Relaxed surfaces of Ca3PbN (Pm-3m)

Miller indices refer to the conventional cell with roughly a = 5.0 Å. A slab's termination, or an adsorbate's site, needn't be the most stable one. Unless it was free, the lattice is the bulk crystal's, which may come from another functional.

A (100) slab (6 Ca, 2 N and 2 Pb atoms), relaxed in RPBE with the first 5 atoms held:
10
Lattice="4.9958 0 0 0 4.9958 0 0 0 22.5137" pbc="T T F"
Pb 0 0 6.298
Ca 2.498 2.498 6.352
Ca 2.498 0 8.758
Ca 0 2.498 8.758
N 2.498 2.498 8.758
Ca 2.498 2.498 11.248
Pb 0 0 11.35
Ca 2.498 0 13.701
Ca 0 2.498 13.701
N 2.498 2.498 13.672

A (100) slab (6 Ca, 2 N and 2 Pb atoms), relaxed in RPBE with the first 5 atoms held:
10
Lattice="4.9958 0 0 0 4.9958 0 0 0 22.5137" pbc="T T F"
Ca 2.498 0 6.339
Ca 0 2.498 6.339
N 2.498 2.498 6.354
Pb 0 0 8.758
Ca 2.498 2.498 8.758
Ca 2.498 0 11.247
Ca 0 2.498 11.247
N 2.498 2.498 11.367
Ca 2.498 2.498 13.708
Pb 0 0 13.758

A (100) slab with N added as an adsorbate (6 Ca, 3 N and 2 Pb atoms), relaxed in RPBE with the first 5 atoms held:
11
Lattice="4.9958 0 0 0 4.9958 0 0 0 22.5137" pbc="T T F"
Pb 0 0 6.298
Ca 2.498 2.498 6.352
Ca 2.498 0 8.758
Ca 0 2.498 8.758
N 2.498 2.498 8.758
Pb 0 0.003 11.439
Ca 2.498 2.499 11.376
N 0 0 13.66
N 2.498 2.498 13.674
Ca 2.498 0.002 13.936
Ca 0 2.5 13.936
